Relaxed crystal structures

Cs2Ti2O5 (R-3m), relaxed in r2SCAN:
{"group": "R-3m", "cell": {"a": 6.125, "c": 16.592}, "sites": [["Cs", "3a", 0, 0, 0], ["Cs", "3b", 0, 0, 0.5], ["Ti", "6c", 0, 0, 0.2927], ["O", "6c", 0, 0, 0.1913], ["O", "9e", 0.5, 0, 0]]}

Cs2Ti2O5 (R32), relaxed in r2SCAN:
{"group": "R32", "cell": {"a": 5.65, "c": 23.127}, "sites": [["Cs", "6c", 0, 0, 0.1038], ["Ti", "6c", 0, 0, 0.3076], ["O", "6c", 0, 0, 0.2333], ["O", "9d", 0.3838, 0, 0]]}

Rb2Ti2O5 (R32), relaxed in r2SCAN:
{"group": "R32", "cell": {"a": 5.518, "c": 22.141}, "sites": [["Rb", "6c", 0, 0, 0.1029], ["Ti", "6c", 0, 0, 0.3062], ["O", "6c", 0, 0, 0.2288], ["O", "9d", 0.366, 0, 0]]}

Cs2Ti2O5 (P-43m), relaxed in r2SCAN:
{"group": "P-43m", "cell": {"a": 7.469}, "sites": [["Cs", "4e", 0.6939, 0.6939, 0.6939], ["Ti", "4e", 0.1524, 0.1524, 0.1524], ["O", "4e", 0.286, 0.286, 0.286], ["O", "6f", 0.2786, 0, 0]]}
